Relaxed structures from a DFT study of interstitial H near the interface of SiO2 on Si(001) (model 2)

They can include metastable forms and reference structures, such as a clean host or a free molecule. Learned potentials proposed many of the starting structures, and made any amorphous part.

A periodic cell (H7O84Si167, charge -1), relaxed in r2SCAN:
258
Lattice="12.1738 0 0 0 12.1738 0 0.0833 -0.0539 29.9199" pbc="T T T"
H 12.113 8.182 0.052
Si 9.068 6.955 0.213
Si 7.025 10.751 0.546
O 7.845 7.943 0.641
Si 4.094 5.244 0.67
Si 0.929 0.415 0.823
O 8.597 5.586 0.935
H 3.508 1.24 1.086
Si 10.057 3.019 1.095
O 3.837 6.793 1.057
Si 11.162 7.762 1.097
O 2.036 11.425 1.142
Si 4.894 1.762 1.212
Si 0.019 4.111 1.225
Si 10.904 11.649 1.265
Si 7.316 8.836 1.938
O 2.988 9.102 1.87
Si 6.13 0.06 2.209
Si 8.735 4.601 2.242
Si 1.128 2.346 2.296
Si 4.727 3.756 2.37
Si 3.528 7.652 2.417
Si 9.915 1.159 2.483
Si 12.051 6.078 2.474
Si 10.989 9.66 2.47
Si 2.505 10.56 2.453
Si 6.732 4.27 3.53
Si 5.583 7.997 3.498
Si 7.913 0.668 3.626
Si 9.027 9.173 3.618
Si 4.342 11.495 3.616
Si 2.948 3.007 3.686
Si 1.785 6.696 3.723
Si 10.267 5.477 3.835
Si 0.637 10.213 3.831
Si 11.645 1.825 3.874
Si 6.125 6.123 4.891
Si 3.667 1.162 4.98
Si 7.305 2.482 4.99
Si 4.936 9.709 5.012
Si 8.476 10.992 4.988
Si 2.38 4.844 5.054
Si 9.664 7.37 5.075
Si 0.047 12.108 5.109
Si 10.964 3.665 5.162
Si 1.178 8.429 5.204
Si 5.484 1.826 6.348
Si 4.286 5.477 6.307
Si 10.313 11.568 6.343
Si 1.885 0.555 6.424
Si 9.105 3.037 6.432
Si 7.854 6.704 6.392
Si 3.095 9.085 6.391
Si 6.703 10.357 6.402
Si 0.607 4.284 6.495
Si 11.457 8.009 6.529
Si 6.104 0.014 7.739
Si 4.881 3.656 7.716
Si 3.664 7.266 7.745
Si 9.744 1.184 7.751
Si 1.247 2.403 7.769
Si 8.496 4.88 7.759
Si 12.122 6.124 7.797
Si 7.255 8.511 7.761
Si 2.512 10.909 7.773
Si 10.852 9.978 7.972
H 10.452 11.296 8.95
Si 7.934 0.572 9.104
Si 11.588 1.758 9.11
Si 3.069 3.025 9.114
Si 6.69 4.245 9.123
Si 10.324 5.448 9.147
Si 1.82 6.695 9.115
Si 5.447 7.909 9.13
Si 9.053 9.07 9.145
Si 0.691 10.315 9.136
Si 4.308 11.569 9.121
Si 3.67 1.194 10.496
Si 7.292 2.378 10.457
Si 10.951 3.583 10.451
Si 2.442 4.862 10.452
Si 6.097 6.093 10.474
Si 9.718 7.286 10.492
Si 1.248 8.511 10.514
Si 4.872 9.752 10.497
Si 8.535 10.931 10.48
Si 12.2 12.112 10.497
Si 9.123 2.948 11.807
Si 0.601 4.238 11.786
Si 4.273 5.474 11.816
Si 11.544 7.932 11.845
Si 6.702 10.37 11.842
Si 1.854 0.56 11.874
Si 5.49 1.784 11.866
Si 7.908 6.713 11.86
Si 3.053 9.173 11.877
Si 10.37 11.486 11.86
Si 1.256 2.434 13.141
Si 8.5 4.807 13.095
Si 12.125 6.063 13.124
Si 3.697 7.325 13.15
Si 9.717 1.118 13.203
Si 4.906 3.649 13.175
Si 7.35 8.594 13.218
Si 10.982 9.713 13.322
Si 2.434 10.941 13.349
Si 6.03 12.116 13.267
Si 11.601 1.787 14.446
Si 1.802 6.728 14.378
Si 3.084 3.033 14.502
Si 6.742 4.253 14.532
Si 10.274 5.418 14.462
Si 5.526 7.945 14.518
Si 7.872 0.509 14.594
Si 9.138 9.151 14.703
Si 0.603 10.336 14.764
Si 4.266 11.494 14.755
Si 2.543 4.973 15.694
Si 10.973 3.591 15.775
Si 6.36 6.189 15.821
Si 7.398 2.429 15.856
Si 9.405 7.101 15.872
Si 12.152 0.135 16.014
Si 3.666 1.276 15.965
Si 1.161 8.339 15.974
Si 4.86 9.559 16.118
Si 8.491 10.974 16.153
O 7.874 6.638 16.449
Si 0.609 4.475 16.95
Si 4.223 6.022 17.032
Si 11.489 7.278 17.13
Si 10.103 0.267 17.246
Si 5.564 1.976 17.202
Si 9.353 2.595 17.183
Si 1.793 0.902 17.344
Si 3.212 8.213 17.292
Si 6.751 9.947 17.543
O 12.125 5.844 17.61
O 5.311 3.317 18.094
H 2.16 11.948 18.239
O 6.021 0.839 18.264
Si 1.454 2.989 18.508
O 11.337 8.074 18.536
O 9.139 3.365 18.648
Si 4.261 4.391 18.7
O 2.999 8.522 18.902
O 2.883 3.595 19.044
Si 6.024 11.593 19.02
O 9.898 10.156 19.186
Si 7.28 8.382 19.348
O 8.834 7.835 19.434
Si 10.484 11.65 19.403
O 6.255 7.108 19.496
Si 10.242 8.635 19.556
O 4.53 11.355 19.624
O 0.468 2.912 19.798
O 12.055 11.668 19.866
O 4.868 4.925 20.104
Si 8.901 3.203 20.244
O 7.059 11.689 20.273
O 7.886 1.977 20.506
Si 2.939 8.323 20.507
H 7.055 9.189 20.57
O 9.645 0.068 20.663
Si 5.378 6.354 20.651
O 2.327 0.023 20.805
Si 8.115 0.465 21.031
O 10.307 2.878 20.972
O 8.244 4.498 20.973
O 4.073 7.262 21.002
O 1.443 7.901 20.955
O 10.971 8.654 20.99
Si 3.654 11.265 20.973
Si 11.892 2.737 21.206
O 3.24 9.731 21.227
Si 0.75 12.09 21.178
Si 12.195 7.897 21.731
O 0.161 1.293 21.783
O 11.713 6.358 21.805
O 6.311 5.993 21.937
O 4.554 11.725 22.226
O 0.128 3.835 22.302
Si 7.345 4.788 22.303
O 0.66 10.956 22.3
H 7.932 0.352 22.48
O 6.595 3.414 22.753
Si 12.015 5.274 22.952
O 0.113 8.613 23.194
O 8.257 5.229 23.575
Si 12.223 10.192 23.568
O 1.159 5.783 23.713
Si 4.596 0.012 23.768
O 4.965 1.578 23.753
O 10.714 10.742 23.789
O 10.823 5.293 24.027
Si 6.117 2.641 24.097
O 3.138 11.92 24.42
Si 9.427 4.787 24.614
O 5.707 11.397 24.622
O 9.544 3.172 24.721
O 7.33 1.846 24.834
O 8.204 10.646 24.761
O 0.966 10.485 24.878
O 3.246 5.228 25.01
O 5.622 6.353 24.961
O 6.327 8.88 24.951
Si 9.726 11.095 25.023
O 5.493 3.745 25.087
O 9.669 0.537 25.228
Si 1.661 5.406 25.188
Si 6.728 10.394 25.347
Si 8.836 1.913 25.443
Si 4.751 5.101 25.504
Si 2.388 10.978 25.493
O 0.987 3.978 25.603
Si 6.055 7.604 25.887
O 3.321 9.712 25.874
O 9.197 5.455 26.073
O 1.284 6.626 26.191
O 10.3 10.175 26.22
O 2.921 2.471 26.574
O 7.387 7.253 26.731
O 0.461 1.557 26.81
Si 1.381 2.916 26.773
O 4.858 7.911 26.928
O 2.153 11.754 26.888
O 8.776 2.235 27.021
O 6.676 10.541 26.976
O 4.73 5.165 27.119
H 3.626 2.659 27.204
Si 8.281 6.025 27.282
Si 3.735 9.005 27.283
O 12.018 8.507 27.486
Si 1.093 7.437 27.585
Si 11.123 9.877 27.57
Si 0.903 0.234 27.672
O 7.301 4.817 27.762
O 12.002 11.215 27.837
O 2.425 8.307 27.921
O 5.429 2.921 28.077
O 1.119 3.701 28.143
Si 5.767 4.513 28.16
O 5.512 0.299 28.255
O 4.421 10.063 28.311
Si 5.841 10.872 28.36
O 9.279 0.157 28.495
Si 8.877 1.726 28.54
O 9.162 6.584 28.522
O 0.923 6.285 28.726
O 10.001 9.793 28.758
Si 5.86 1.678 29.043
O 1.268 0.745 29.166
O 7.454 1.832 29.293
Si 1.303 4.792 29.303
O 9.878 2.657 29.398
O 5.485 5.132 29.615
Si 9.39 11.099 29.589
O 2.882 4.715 29.731

A periodic cell (H7O84Si167, charge -1), relaxed in r2SCAN:
258
Lattice="12.1738 0 0 0 12.1738 0 0.0833 -0.0539 29.9199" pbc="T T T"
H 12.111 8.188 0.049
Si 9.067 6.952 0.208
Si 7.025 10.749 0.545
O 7.842 7.934 0.643
Si 4.092 5.242 0.666
Si 0.929 0.412 0.821
O 8.601 5.577 0.925
O 3.837 6.793 1.049
H 3.519 1.23 1.101
Si 10.054 3.012 1.096
Si 11.161 7.761 1.092
O 2.039 11.422 1.133
Si 4.902 1.759 1.221
Si 0.018 4.099 1.225
Si 10.903 11.646 1.262
Si 7.309 8.833 1.933
O 2.981 9.099 1.872
Si 6.135 0.052 2.216
Si 8.727 4.595 2.235
Si 1.127 2.336 2.302
Si 4.719 3.758 2.371
Si 3.527 7.648 2.411
Si 2.508 10.563 2.448
Si 9.912 1.153 2.485
Si 12.052 6.074 2.463
Si 10.987 9.657 2.468
Si 6.723 4.275 3.527
Si 5.577 7.994 3.498
Si 7.919 0.662 3.638
Si 9.02 9.18 3.613
Si 4.339 11.499 3.619
Si 2.946 3.003 3.691
Si 1.791 6.672 3.711
Si 10.272 5.46 3.821
Si 0.636 10.227 3.825
Si 11.639 1.813 3.88
Si 6.118 6.124 4.897
Si 3.654 1.158 4.99
Si 7.286 2.483 4.984
Si 9.633 7.348 5.046
Si 4.933 9.71 5.009
Si 8.48 10.983 5.01
Si 2.369 4.83 5.068
Si 0.055 12.107 5.131
Si 10.975 3.662 5.161
Si 1.217 8.433 5.165
Si 4.28 5.472 6.311
Si 5.47 1.827 6.352
Si 9.098 3.041 6.399
Si 7.849 6.7 6.405
Si 11.499 7.891 6.433
Si 3.099 9.093 6.401
Si 6.692 10.362 6.404
Si 10.329 11.532 6.378
Si 1.87 0.593 6.452
Si 0.616 4.23 6.521
Si 6.08 0.011 7.744
Si 9.693 1.183 7.699
Si 4.862 3.652 7.725
Si 3.675 7.269 7.746
Si 8.498 4.87 7.766
Si 12.144 6.085 7.806
Si 7.275 8.532 7.766
Si 10.932 9.732 7.782
Si 2.474 10.92 7.765
Si 1.126 2.352 7.866
Si 7.92 0.587 9.098
Si 3.027 3.015 9.095
Si 6.678 4.248 9.123
Si 10.321 5.489 9.149
Si 1.833 6.698 9.123
Si 5.462 7.917 9.132
Si 9.099 9.129 9.128
Si 0.634 10.309 9.112
Si 4.278 11.566 9.117
Si 11.319 1.681 9.317
H 10.021 1.238 10.289
Si 3.675 1.207 10.487
Si 7.302 2.395 10.456
Si 10.945 3.668 10.488
Si 2.456 4.858 10.451
Si 6.104 6.101 10.476
Si 9.723 7.33 10.491
Si 1.229 8.516 10.506
Si 4.871 9.758 10.491
Si 8.534 10.96 10.484
Si 0.069 12.075 10.543
Si 9.132 2.962 11.801
Si 0.618 4.266 11.792
Si 4.279 5.48 11.813
Si 6.706 10.368 11.836
Si 1.89 0.551 11.883
Si 5.496 1.796 11.855
Si 7.914 6.728 11.858
Si 11.545 7.937 11.86
Si 3.046 9.182 11.867
Si 10.376 11.499 11.868
Si 1.249 2.434 13.13
Si 8.492 4.814 13.094
Si 12.127 6.072 13.14
Si 3.69 7.331 13.142
Si 9.721 1.134 13.199
Si 4.908 3.654 13.172
Si 7.354 8.6 13.22
Si 10.976 9.718 13.331
Si 6.043 12.128 13.258
Si 2.443 10.937 13.361
Si 11.6 1.79 14.447
Si 1.803 6.743 14.388
Si 3.082 3.035 14.491
Si 6.737 4.267 14.535
Si 10.265 5.425 14.464
Si 5.523 7.953 14.513
Si 7.882 0.518 14.593
Si 9.14 9.152 14.713
Si 0.602 10.339 14.769
Si 4.281 11.495 14.753
Si 2.544 4.976 15.688
Si 10.973 3.598 15.771
Si 6.352 6.196 15.824
Si 7.4 2.44 15.852
Si 9.4 7.104 15.881
Si 12.156 0.141 16.015
Si 3.671 1.281 15.956
Si 1.162 8.35 15.986
Si 4.865 9.563 16.119
Si 8.493 10.981 16.154
O 7.866 6.643 16.454
Si 0.611 4.478 16.945
Si 4.22 6.029 17.033
Si 11.489 7.28 17.136
Si 10.106 0.274 17.245
Si 5.566 1.983 17.197
Si 9.355 2.601 17.18
Si 1.801 0.904 17.34
Si 3.212 8.221 17.296
Si 6.754 9.951 17.544
O 12.13 5.846 17.608
O 5.31 3.322 18.09
H 2.171 11.954 18.238
O 6.018 0.843 18.26
Si 1.458 2.991 18.502
O 9.142 3.372 18.646
O 11.338 8.063 18.55
Si 4.261 4.396 18.698
O 3.007 8.531 18.907
O 2.882 3.601 19.044
Si 6.024 11.598 19.018
O 9.907 10.159 19.179
O 8.833 7.844 19.445
Si 7.278 8.389 19.354
Si 10.488 11.654 19.4
O 6.256 7.114 19.5
Si 10.243 8.639 19.561
O 4.532 11.36 19.626
O 0.468 2.909 19.79
O 12.059 11.672 19.866
O 4.869 4.928 20.103
Si 8.904 3.207 20.241
O 7.06 11.694 20.269
O 7.89 1.98 20.503
Si 2.943 8.328 20.511
H 7.049 9.197 20.575
O 9.647 0.067 20.662
Si 5.378 6.357 20.653
O 2.329 0.025 20.808
Si 8.117 0.468 21.027
O 10.309 2.883 20.971
O 8.245 4.5 20.973
O 4.073 7.264 21.006
O 1.444 7.909 20.956
O 10.972 8.665 20.997
Si 3.657 11.269 20.975
Si 11.895 2.741 21.201
O 3.245 9.735 21.233
Si 0.752 12.095 21.179
Si 12.197 7.904 21.731
O 0.164 1.299 21.782
O 11.714 6.365 21.805
O 6.31 5.993 21.939
O 4.557 11.73 22.229
O 0.135 3.842 22.293
Si 7.343 4.787 22.302
O 0.66 10.962 22.303
H 7.934 0.355 22.477
O 6.594 3.412 22.751
Si 12.016 5.277 22.947
O 0.118 8.616 23.196
O 8.254 5.225 23.577
Si 12.224 10.195 23.569
O 1.158 5.784 23.715
Si 4.596 0.014 23.771
O 4.963 1.58 23.76
O 10.713 10.741 23.79
O 10.822 5.29 24.02
Si 6.118 2.641 24.096
O 3.139 11.918 24.423
Si 9.427 4.785 24.611
O 5.707 11.399 24.625
O 9.547 3.17 24.721
O 7.332 1.845 24.832
O 8.204 10.644 24.764
O 0.964 10.488 24.881
O 3.244 5.218 25.009
O 5.614 6.355 24.959
O 6.323 8.881 24.952
Si 9.726 11.092 25.023
O 5.5 3.747 25.088
O 9.669 0.535 25.23
Si 1.66 5.401 25.187
Si 6.726 10.394 25.349
Si 8.837 1.911 25.442
Si 4.75 5.099 25.503
Si 2.388 10.977 25.495
O 0.985 3.972 25.6
Si 6.052 7.604 25.885
O 3.318 9.708 25.877
O 9.199 5.452 26.071
O 1.287 6.618 26.195
O 10.3 10.172 26.22
O 2.919 2.467 26.574
O 7.385 7.249 26.725
O 0.458 1.552 26.807
Si 1.378 2.912 26.77
O 4.858 7.91 26.932
O 2.154 11.752 26.891
O 8.776 2.232 27.021
O 6.673 10.54 26.978
O 4.73 5.163 27.118
H 3.624 2.658 27.203
Si 8.28 6.022 27.277
Si 3.733 9.001 27.285
O 12.018 8.502 27.486
Si 1.092 7.431 27.587
Si 11.124 9.873 27.569
Si 0.901 0.231 27.672
O 7.301 4.815 27.762
O 12.002 11.21 27.838
O 2.425 8.301 27.925
O 5.428 2.919 28.08
O 1.115 3.697 28.14
Si 5.767 4.511 28.159
O 5.508 0.298 28.259
O 4.418 10.06 28.313
Si 5.838 10.87 28.361
O 9.277 0.151 28.492
Si 8.876 1.721 28.538
O 9.16 6.586 28.517
O 0.918 6.28 28.73
O 10.001 9.787 28.757
Si 5.859 1.676 29.047
O 1.263 0.747 29.165
O 7.454 1.828 29.293
Si 1.3 4.785 29.301
O 9.877 2.649 29.399
O 5.484 5.128 29.614
Si 9.389 11.094 29.587
O 2.879 4.711 29.728

A periodic cell (H7O84Si167, charge +1), relaxed in HSE06:
258
Lattice="12.1738 0 0 0 12.1738 0 0.0833 -0.0539 29.9199" pbc="T T T"
H 12.101 8.162 0.068
Si 9.043 6.944 0.221
Si 7.024 10.744 0.54
Si 4.098 5.248 0.671
O 7.831 7.925 0.685
Si 0.923 0.403 0.825
O 8.593 5.574 0.952
Si 10.048 3.008 1.101
O 3.876 6.794 1.082
Si 11.14 7.749 1.102
H 3.516 1.216 1.161
Si 4.902 1.748 1.229
Si 0.006 4.099 1.225
O 2.034 11.426 1.162
Si 10.904 11.638 1.276
Si 7.302 8.846 1.946
O 2.975 9.096 1.901
Si 6.147 0.047 2.214
Si 8.728 4.587 2.245
Si 1.119 2.336 2.293
Si 4.73 3.75 2.366
Si 3.533 7.65 2.423
Si 9.916 1.148 2.49
Si 12.037 6.066 2.473
Si 10.985 9.648 2.475
Si 2.505 10.56 2.46
Si 6.727 4.261 3.531
Si 5.579 8.004 3.511
Si 7.923 0.66 3.636
Si 9.021 9.186 3.622
Si 4.349 11.495 3.61
Si 2.944 3.004 3.669
Si 1.782 6.674 3.705
Si 10.265 5.456 3.831
Si 0.628 10.217 3.831
Si 11.641 1.815 3.874
Si 6.113 6.114 4.88
Si 3.663 1.162 4.96
Si 7.302 2.474 4.99
Si 2.382 4.833 5.044
Si 9.629 7.351 5.044
Si 4.925 9.715 5.013
Si 8.483 10.992 5.012
Si 0.043 12.106 5.121
Si 10.968 3.654 5.159
Si 1.214 8.427 5.169
Si 5.467 1.836 6.33
Si 4.281 5.475 6.298
Si 1.887 0.563 6.409
Si 9.108 3.033 6.423
Si 7.841 6.676 6.378
Si 11.493 7.884 6.43
Si 3.094 9.091 6.402
Si 6.694 10.357 6.391
Si 10.329 11.536 6.388
Si 0.612 4.271 6.483
Si 6.061 0.011 7.707
Si 9.752 1.189 7.745
Si 4.875 3.659 7.707
Si 3.667 7.263 7.735
Si 7.236 8.496 7.72
Si 1.252 2.399 7.762
Si 8.496 4.87 7.761
Si 12.137 6.089 7.814
Si 10.931 9.734 7.768
Si 2.471 10.919 7.764
Si 9.084 9.048 9.048
Si 7.888 0.642 9.051
Si 11.586 1.791 9.111
Si 3.066 3.041 9.109
Si 6.681 4.252 9.115
Si 10.315 5.465 9.148
Si 1.827 6.709 9.114
Si 5.448 7.904 9.123
Si 0.617 10.319 9.111
Si 4.278 11.572 9.114
Si 8.222 10.852 10.261
Si 0.104 -0.012 10.485
Si 3.689 1.214 10.482
Si 7.284 2.403 10.468
Si 10.954 3.609 10.457
Si 2.444 4.875 10.451
Si 6.094 6.096 10.469
Si 9.717 7.313 10.495
Si 1.223 8.527 10.502
Si 4.83 9.742 10.471
H 9.568 10.96 11.121
Si 9.127 2.97 11.793
Si 0.608 4.255 11.782
Si 4.273 5.482 11.811
Si 7.904 6.721 11.845
Si 11.548 7.938 11.845
Si 1.908 0.581 11.886
Si 5.491 1.799 11.866
Si 3.029 9.179 11.869
Si 6.622 10.342 11.869
Si 10.661 11.598 12.09
Si 1.257 2.451 13.134
Si 8.506 4.82 13.085
Si 12.129 6.071 13.126
Si 3.698 7.335 13.135
Si 9.692 1.184 13.246
Si 4.907 3.663 13.17
Si 7.366 8.589 13.215
Si 6.029 12.139 13.266
Si 11.045 9.674 13.395
Si 2.447 10.944 13.354
Si 1.812 6.742 14.37
Si 11.62 1.799 14.459
Si 3.089 3.041 14.493
Si 6.749 4.26 14.517
Si 10.28 5.418 14.452
Si 5.527 7.962 14.506
Si 7.866 0.5 14.609
Si 9.138 9.174 14.708
Si 0.652 10.342 14.813
Si 4.276 11.498 14.759
Si 2.555 4.986 15.678
Si 7.403 2.438 15.843
Si 10.978 3.601 15.779
Si 6.368 6.2 15.797
Si 9.412 7.106 15.851
Si 12.16 0.148 16.025
Si 3.667 1.287 15.954
Si 1.189 8.332 15.987
Si 4.875 9.563 16.118
Si 8.493 10.981 16.17
O 7.882 6.651 16.407
Si 0.625 4.485 16.939
Si 4.245 6.028 17.008
Si 11.494 7.285 17.116
Si 10.109 0.273 17.246
Si 5.567 1.985 17.188
Si 9.353 2.597 17.178
Si 1.802 0.926 17.346
Si 3.234 8.206 17.293
O 12.121 5.848 17.571
Si 6.752 9.958 17.552
O 5.331 3.338 18.053
O 6.015 0.84 18.234
H 2.171 11.968 18.23
Si 1.474 3.015 18.509
O 11.331 8.074 18.51
O 9.124 3.363 18.628
Si 4.29 4.405 18.683
O 3.014 8.492 18.893
O 2.911 3.614 19.004
Si 6.018 11.612 19.023
O 9.932 10.161 19.154
O 8.843 7.855 19.421
Si 7.292 8.399 19.363
Si 10.498 11.653 19.406
O 6.26 7.139 19.502
Si 10.255 8.641 19.547
O 4.532 11.376 19.623
O 0.503 2.955 19.797
O 12.065 11.701 19.851
O 4.892 4.945 20.076
Si 8.912 3.206 20.235
O 7.066 11.703 20.253
O 7.906 1.977 20.497
Si 2.948 8.313 20.506
H 7.079 9.225 20.571
O 9.644 0.057 20.651
Si 5.393 6.365 20.654
O 2.33 0.018 20.795
O 10.332 2.878 20.918
O 1.451 7.897 20.944
Si 8.122 0.468 21.027
O 8.261 4.493 20.972
O 4.082 7.258 21.001
O 10.991 8.654 20.969
Si 3.655 11.266 20.974
Si 11.909 2.762 21.196
O 3.249 9.729 21.198
Si 0.756 12.109 21.175
Si 12.208 7.904 21.729
O 0.185 1.322 21.762
O 11.719 6.373 21.818
O 6.331 5.991 21.924
O 4.546 11.711 22.233
O 0.113 3.855 22.299
Si 7.356 4.782 22.301
O 0.637 10.983 22.294
H 7.936 0.344 22.473
O 6.593 3.416 22.739
Si 12.007 5.287 22.964
O 0.126 8.635 23.177
O 8.259 5.213 23.577
Si 12.224 10.208 23.565
O 4.981 1.568 23.738
O 1.15 5.78 23.731
Si 4.605 0.006 23.772
O 10.713 10.739 23.803
O 10.814 5.301 24.032
Si 6.116 2.645 24.083
O 3.157 11.921 24.439
Si 9.425 4.79 24.626
O 5.721 11.391 24.614
O 7.335 1.868 24.826
O 9.554 3.18 24.754
O 8.209 10.63 24.784
O 0.975 10.498 24.864
O 3.23 5.221 25.028
O 5.603 6.353 24.957
O 6.324 8.875 24.963
Si 9.726 11.094 25.033
O 5.476 3.744 25.064
O 9.657 0.536 25.225
Si 1.648 5.402 25.204
Si 8.834 1.915 25.447
Si 6.727 10.386 25.352
Si 4.74 5.096 25.495
Si 2.387 10.985 25.497
O 0.974 3.979 25.628
Si 6.037 7.597 25.888
O 3.305 9.716 25.897
O 9.185 5.466 26.079
O 1.269 6.618 26.207
O 10.307 10.19 26.238
O 2.896 2.434 26.58
O 7.359 7.239 26.742
O 0.437 1.561 26.843
Si 1.369 2.909 26.784
O 4.84 7.902 26.926
O 2.133 11.76 26.887
O 8.761 2.211 27.031
O 6.658 10.544 26.981
O 4.737 5.147 27.111
H 3.615 2.654 27.178
Si 8.263 6.021 27.285
Si 3.722 8.993 27.29
O 12.014 8.507 27.508
Si 1.083 7.433 27.593
Si 11.125 9.877 27.581
Si 0.892 0.232 27.682
O 7.3 4.806 27.775
O 2.418 8.293 27.934
O 12 11.21 27.87
O 5.42 2.91 28.094
O 1.144 3.696 28.162
Si 5.765 4.5 28.154
O 5.481 0.282 28.282
O 4.418 10.036 28.33
Si 5.822 10.861 28.357
O 9.284 0.153 28.525
Si 8.861 1.714 28.546
O 9.131 6.585 28.538
O 0.906 6.285 28.741
O 10.004 9.788 28.773
Si 5.847 1.663 29.045
O 1.262 0.735 29.181
O 7.439 1.798 29.301
Si 1.295 4.797 29.306
O 9.847 2.65 29.419
O 5.471 5.117 29.609
Si 9.391 11.089 29.596
O 2.854 4.736 29.789
